Relaxed point defects in Mg4Se3S (R3m)

Each is one defect in a periodic cell, named by the atoms that it adds and removes. Nearby atoms may have rearranged, and its site needn't be the most stable one. Unless it was free, the lattice is the bulk crystal's, which may come from another functional.

One interstitial B atom (BMg28S7Se21, charge +3), relaxed in r2SCAN+rVV10:
57
Lattice="-10.3502 -3.5854 0 -8.2802 7.1708 0 -2.07 -1.1951 -13.5403" pbc="T T T"
S -10.397 -3.535 -12.774
S -8.292 -0.07 -12.771
S -12.334 0.025 -12.776
S -16.552 0.015 -12.733
S -4.223 -0.538 -12.542
S -13.996 3.788 -12.546
S -10.787 3.922 -12.538
B -12.429 4.784 -11.929
Mg -10.387 -3.577 -10.315
Mg -12.394 0.021 -10.318
Mg -8.273 -0.031 -10.315
Mg -16.568 0.007 -10.245
Mg -14.614 3.501 -10.152
Mg -4.161 0.146 -10.148
Mg -10.229 3.529 -10.142
Se -12.43 4.786 -9.693
Se -8.331 -2.39 -9.448
Se -12.404 -2.349 -9.441
Se -14.475 1.136 -9.437
Se -10.325 1.159 -9.444
Se -6.272 1.22 -9.43
Se -8.245 4.827 -9.421
Mg -12.423 -2.357 -6.871
Mg -8.32 -2.398 -6.881
Mg -14.504 1.168 -6.872
Mg -10.315 1.168 -6.877
Mg -6.234 1.214 -6.86
Mg -12.418 4.779 -6.754
Mg -8.261 4.79 -6.847
Se -6.226 -1.201 -6.069
Se -12.41 2.372 -6.076
Se -14.505 -1.203 -6.007
Se -10.357 -1.197 -5.992
Se -16.541 2.398 -6.013
Se -8.287 2.408 -5.999
Se -10.35 5.997 -6.049
Mg -10.335 -1.207 -3.465
Mg -6.219 -1.186 -3.516
Mg -12.394 2.33 -3.533
Mg -16.534 2.437 -3.494
Mg -8.297 2.377 -3.468
Mg -4.208 2.392 -3.489
Mg -10.355 5.976 -3.489
Se -10.345 -3.596 -2.576
Se -12.45 -0.052 -2.559
Se -8.271 -0.007 -2.583
Se -4.152 0.004 -2.599
Se -14.421 3.588 -2.578
Se -10.371 3.577 -2.594
Se -6.252 3.641 -2.541
Mg -12.357 0.57 -0.177
Mg -5.756 3.272 -0.158
Mg -14.977 3.371 -0.183
Mg -10.33 -3.429 -0.093
Mg -4.289 -0.065 -0.111
Mg -8.269 0 -0.066
Mg -10.227 3.496 -0.107

One interstitial B atom (BMg28S7Se21, charge +1), relaxed in r2SCAN+rVV10:
57
Lattice="-10.3502 -3.5854 0 -8.2802 7.1708 0 -2.07 -1.1951 -13.5403" pbc="T T T"
S -10.207 -3.509 -12.859
S -16.603 0.068 -12.866
S -4.268 0.08 -12.85
Mg -10.343 5.977 -12.892
S -12.455 -0.078 -12.839
S -8.288 0.003 -12.824
S -10.351 3.43 -12.826
S -14.416 3.594 -12.847
Mg -10.104 -3.462 -10.496
Mg -16.641 0.131 -10.462
Mg -4.365 0.144 -10.484
Mg -10.367 3.315 -10.455
Mg -12.496 -0.129 -10.434
Mg -8.286 -0.015 -10.402
Mg -14.348 3.583 -10.44
B -10.331 5.999 -10.361
Se -14.5 1.193 -9.504
Se -6.332 1.359 -9.48
Se -12.402 -2.697 -9.426
Se -8.089 -2.385 -9.438
Se -10.429 1.003 -9.44
Se -12.185 4.943 -9.44
Se -8.54 4.933 -9.43
Mg -8.254 -2.4 -6.857
Mg -10.368 1.127 -6.857
Mg -14.518 1.218 -6.908
Mg -6.225 1.233 -6.908
Mg -12.399 -2.439 -6.768
Mg -12.359 4.83 -6.785
Mg -8.316 4.815 -6.775
Se -14.481 -1.181 -6.086
Se -6.189 -1.155 -6.065
Se -12.424 2.402 -6.096
Se -8.312 2.392 -6.065
Se -10.329 -1.247 -5.955
Se -16.572 2.395 -5.977
Se -10.33 5.986 -5.832
Mg -6.2 -1.173 -3.49
Mg -12.423 2.395 -3.522
Mg -8.29 2.39 -3.489
Mg -4.146 2.408 -3.503
Mg -16.634 2.442 -3.357
Mg -10.35 -1.297 -3.337
Mg -10.274 6.012 -3.24
Se -12.427 0.015 -2.637
Se -8.276 0.01 -2.623
Se -4.151 0.031 -2.599
Se -14.473 3.605 -2.644
Se -10.36 3.553 -2.591
Se -6.216 3.586 -2.627
Se -10.33 -3.587 -2.227
Mg -12.49 0.029 -0.092
Mg -8.265 0.029 -0.079
Mg -4.179 0.007 -0.061
Mg -10.342 3.502 -0.054
Mg -14.425 3.633 -0.1
Mg -6.2 3.559 -0.079

One interstitial B atom (BMg28S7Se21, charge -1, atomic moments summing to 0.8 μB), loosely relaxed in r2SCAN+rVV10:
57
Lattice="-10.3502 -3.5854 0 -8.2802 7.1708 0 -2.07 -1.1951 -13.5403" pbc="T T T"
Mg -10.3 -1.226 -13.53
Mg -2.162 -1.16 -13.502
Mg -14.405 -0.965 -13.506
Mg -6.029 -1.038 -13.461
Mg -12.354 2.515 -13.473
S -10.426 -3.594 -12.81
S -16.676 -0.218 -12.819
S -8.264 -0.047 -12.806
S -12.255 0.061 -12.793
S -4.024 0.255 -12.772
S -10.229 3.635 -12.805
S -14.84 2.472 -12.708
B -13.979 4.066 -12.717
Mg -10.265 -3.561 -10.372
Mg -12.34 0.047 -10.358
Mg -8.191 0.009 -10.375
Mg -16.451 0.067 -10.399
Mg -10.282 3.624 -10.371
Mg -14.332 3.664 -10.443
Mg -4.06 0.037 -10.35
Se -8.182 -2.382 -9.482
Se -10.255 1.233 -9.463
Se -6.136 1.243 -9.465
Se -8.194 4.811 -9.479
Se -12.323 -2.348 -9.448
Se -14.385 1.242 -9.406
Se -12.287 4.845 -9.376
Mg -12.372 -2.362 -6.897
Mg -8.23 -2.353 -6.928
Mg -14.432 1.227 -6.878
Mg -10.32 1.232 -6.908
Mg -6.165 1.23 -6.912
Mg -8.259 4.81 -6.926
Mg -12.357 4.829 -6.844
Se -16.536 2.423 -6.056
Se -14.445 -1.165 -6.004
Se -10.301 -1.158 -6.008
Se -6.173 -1.152 -5.997
Se -12.371 2.432 -5.967
Se -8.246 2.425 -6.023
Se -10.29 6.022 -5.956
Mg -16.63 2.414 -3.514
Mg -8.308 2.424 -3.461
Mg -10.36 -1.153 -3.438
Mg -6.207 -1.135 -3.425
Mg -12.424 2.446 -3.399
Mg -4.137 2.442 -3.442
Mg -10.38 6.019 -3.383
Se -8.287 0.04 -2.56
Se -14.567 3.607 -2.645
Se -6.234 3.623 -2.596
Se -10.365 -3.539 -2.538
Se -12.416 0.059 -2.543
Se -4.153 0.079 -2.545
Se -10.345 3.624 -2.532
Mg -14.901 3.287 -0.135
Mg -6.271 3.46 -0.023

One interstitial B atom (BMg28S7Se21, charge -3), relaxed in r2SCAN+rVV10:
57
Lattice="-10.3502 -3.5854 0 -8.2802 7.1708 0 -2.07 -1.1951 -13.5403" pbc="T T T"
Mg -10.368 -1.205 -13.45
S -4.174 0.424 -13.053
S -14.858 3.335 -13.051
S -9.959 3.364 -13.053
Mg -5.921 -1.407 -12.991
Mg -12.393 2.73 -12.975
Mg -10.669 5.809 -13
S -16.564 -0.014 -12.863
S -10.536 -3.594 -12.777
S -8.195 -0.184 -12.779
S -12.333 0.153 -12.764
B -12.424 4.762 -11.393
Mg -4.151 -0.204 -10.658
Mg -10.523 3.674 -10.653
Mg -14.315 3.68 -10.643
Mg -10.344 -3.602 -10.358
Mg -16.56 -0.003 -10.417
Mg -8.275 -0.008 -10.358
Mg -12.43 0.004 -10.342
Se -12.463 -2.429 -9.517
Se -8.22 -2.427 -9.494
Se -10.348 1.245 -9.494
Se -6.156 1.172 -9.518
Se -14.505 1.26 -9.507
Se -8.333 4.73 -9.524
Se -12.396 4.813 -9.099
Mg -12.412 -2.451 -6.977
Mg -14.495 1.206 -6.952
Mg -6.196 1.171 -6.965
Mg -8.351 4.733 -6.978
Mg -8.245 -2.418 -6.945
Mg -10.361 1.186 -6.944
Mg -12.431 4.801 -6.661
Se -14.459 -1.219 -6.068
Se -16.612 2.347 -6.058
Se -10.339 -1.231 -6.028
Se -12.421 2.358 -5.961
Se -8.286 2.362 -6.001
Se -6.259 -1.158 -5.892
Se -10.307 5.984 -5.88
Mg -16.685 2.324 -3.469
Mg -4.047 2.271 -3.479
Mg -10.34 -1.287 -3.407
Mg -8.344 2.395 -3.387
Mg -12.394 2.469 -3.395
Mg -6.186 -1.16 -3.303
Mg -10.331 5.961 -3.29
Se -12.389 0.051 -2.678
Se -14.602 3.541 -2.684
Se -6.133 3.478 -2.706
Se -8.312 -0.005 -2.504
Se -10.35 -3.616 -2.392
Se -4.11 -0.027 -2.394
Se -10.349 3.59 -2.395
Mg -12.321 0.317 -0.102
Mg -5.971 3.309 -0.12
Mg -14.835 3.491 -0.108

One interstitial B atom (BMg28S7Se21, charge -2, atomic moments summing to 0.4 μB), loosely relaxed in r2SCAN+rVV10:
57
Lattice="-10.3502 -3.5854 0 -8.2802 7.1708 0 -2.07 -1.1951 -13.5403" pbc="T T T"
Mg -10.311 -1.248 -13.529
Mg -2.241 -1.204 -13.494
Mg -14.388 -0.848 -13.482
Mg -12.252 2.588 -13.499
Mg -6.017 -1.153 -13.312
S -10.495 -3.599 -12.811
S -16.686 -0.265 -12.828
S -8.276 -0.088 -12.809
S -12.204 0.091 -12.8
S -4.038 0.294 -12.793
S -10.082 3.633 -12.811
S -14.87 2.386 -12.71
B -13.852 3.944 -12.743
Mg -14.38 3.791 -10.556
Mg -10.31 -3.535 -10.378
Mg -8.184 0.023 -10.386
Mg -12.362 0.114 -10.376
Mg -4.093 0.062 -10.381
Mg -16.428 0.172 -10.444
Mg -10.303 3.637 -10.395
Se -8.24 -2.355 -9.458
Se -12.365 -2.297 -9.455
Se -10.254 1.251 -9.463
Se -6.145 1.308 -9.487
Se -8.212 4.837 -9.476
Se -14.381 1.33 -9.396
Se -12.286 4.885 -9.373
Mg -12.372 -2.362 -6.908
Mg -8.239 -2.35 -6.918
Mg -14.434 1.233 -6.884
Mg -10.331 1.241 -6.914
Mg -6.15 1.229 -6.945
Mg -12.348 4.834 -6.852
Mg -8.268 4.824 -6.93
Se -8.233 2.42 -6.061
Se -14.44 -1.167 -5.998
Se -10.31 -1.148 -5.999
Se -6.171 -1.149 -5.992
Se -16.542 2.425 -6.039
Se -12.378 2.438 -5.957
Se -10.293 6.032 -5.929
Mg -16.631 2.392 -3.492
Mg -8.289 2.376 -3.503
Mg -10.371 -1.171 -3.425
Mg -6.189 -1.167 -3.407
Mg -12.432 2.432 -3.375
Mg -4.119 2.391 -3.424
Mg -10.398 5.98 -3.328
Se -8.284 0.004 -2.571
Se -14.58 3.583 -2.61
Se -10.312 3.56 -2.579
Se -6.226 3.581 -2.624
Se -10.375 -3.561 -2.538
Se -12.419 0.044 -2.531
Se -4.16 0.048 -2.484
Mg -14.933 3.275 -0.061
Mg -6.228 3.393 -0.049

One interstitial B atom (BMg28S7Se21, atomic moments summing to 0.4 μB), loosely relaxed in r2SCAN+rVV10:
57
Lattice="-10.3502 -3.5854 0 -8.2802 7.1708 0 -2.07 -1.1951 -13.5403" pbc="T T T"
Mg -12.469 -4.732 -13.527
Mg -14.356 -0.987 -13.534
Mg -6.021 -0.851 -13.513
B -13.958 4.163 -12.989
S -10.386 -3.573 -12.788
S -16.588 -0.14 -12.786
S -8.244 0.02 -12.791
S -12.231 0.063 -12.808
S -3.978 0.271 -12.771
S -10.219 3.65 -12.802
S -14.649 2.596 -12.575
Mg -12.372 0.041 -10.367
Mg -8.254 0.04 -10.358
Mg -4.103 0.077 -10.355
Mg -10.31 3.61 -10.37
Mg -10.356 -3.566 -10.346
Mg -16.542 0.006 -10.338
Mg -14.532 3.567 -10.262
Se -12.42 4.81 -9.552
Se -8.287 -2.355 -9.465
Se -8.254 4.81 -9.456
Se -12.387 -2.339 -9.432
Se -14.46 1.161 -9.385
Se -10.317 1.239 -9.45
Se -6.188 1.21 -9.434
Mg -12.398 4.806 -6.96
Mg -12.388 -2.362 -6.878
Mg -8.262 -2.358 -6.893
Mg -10.331 1.222 -6.891
Mg -6.181 1.203 -6.877
Mg -8.265 4.802 -6.895
Mg -14.47 1.192 -6.844
Se -14.464 -1.192 -5.977
Se -10.323 -1.162 -5.99
Se -6.174 -1.191 -6.005
Se -16.547 2.42 -6.016
Se -12.401 2.432 -6.022
Se -8.251 2.411 -6.019
Se -10.341 5.996 -6.022
Mg -16.568 2.417 -3.463
Mg -12.404 2.422 -3.459
Mg -8.248 2.395 -3.464
Mg -10.327 -1.165 -3.426
Mg -6.169 -1.174 -3.429
Mg -4.113 2.425 -3.425
Mg -10.347 6.005 -3.447
Se -10.346 -3.557 -2.55
Se -8.24 0.013 -2.56
Se -12.391 0.054 -2.552
Se -10.317 3.601 -2.602
Se -6.197 3.618 -2.568
Se -4.115 0.047 -2.548
Se -14.489 3.594 -2.549
Mg -10.151 3.649 -0.055
Mg -8.185 -0.014 0
Mg -14.824 3.349 -0.041
Mg -6.208 3.533 -0.009

One interstitial B atom (BMg28S7Se21, charge +2, atomic moments summing to 0.5 μB), relaxed in r2SCAN+rVV10:
57
Lattice="-10.3502 -3.5854 0 -8.2802 7.1708 0 -2.07 -1.1951 -13.5403" pbc="T T T"
Mg -14.486 -1.199 -13.49
Mg -10.38 -1.173 -13.479
Mg -6.18 -1.175 -13.538
Mg -16.582 2.385 -13.521
S -14.495 3.593 -12.854
S -10.365 -3.576 -12.801
S -16.563 -0.007 -12.794
S -4.108 -0.009 -12.805
S -10.331 3.564 -12.839
S -8.268 -0.038 -12.741
S -12.455 0.053 -12.729
Mg -14.338 3.698 -10.493
Mg -10.508 -3.66 -10.395
Mg -16.7 -0.073 -10.389
Mg -4.101 -0.006 -10.384
Mg -10.37 3.509 -10.422
Mg -12.349 0.025 -10.334
Mg -8.226 0.05 -10.338
Se -8.365 4.736 -9.511
Se -12.355 4.784 -9.463
Se -12.451 -2.319 -9.428
Se -10.307 1.149 -9.392
Se -6.166 1.161 -9.423
Se -8.276 -2.714 -9.302
Se -14.758 1.384 -9.318
B -15.629 2.93 -8.219
Mg -8.409 4.719 -6.984
Mg -12.376 -2.401 -6.863
Mg -6.144 1.248 -6.857
Mg -12.436 4.794 -6.9
Mg -10.269 1.228 -6.818
Mg -8.227 -2.165 -6.707
Mg -14.252 1.147 -6.728
Se -16.518 2.413 -6.42
Se -14.42 -1.198 -5.957
Se -8.201 2.424 -5.977
Se -10.345 5.982 -6.012
Se -10.356 -1.151 -5.947
Se -6.13 -1.114 -5.927
Se -12.307 2.452 -5.94
Mg -10.334 5.979 -3.453
Mg -10.316 -1.148 -3.375
Mg -6.177 -1.129 -3.356
Mg -12.355 2.41 -3.373
Mg -8.248 2.408 -3.413
Mg -4.058 2.397 -3.393
Mg -16.491 2.406 -3.276
Se -10.311 -3.578 -2.618
Se -14.44 3.624 -2.557
Se -6.15 3.589 -2.577
Se -12.377 0.035 -2.499
Se -8.254 0.042 -2.492
Se -4.084 0.023 -2.533
Se -10.296 3.616 -2.548
Mg -10.336 3.603 -0.015
Mg -6.196 3.556 0.001
Mg -8.271 7.151 -0.033
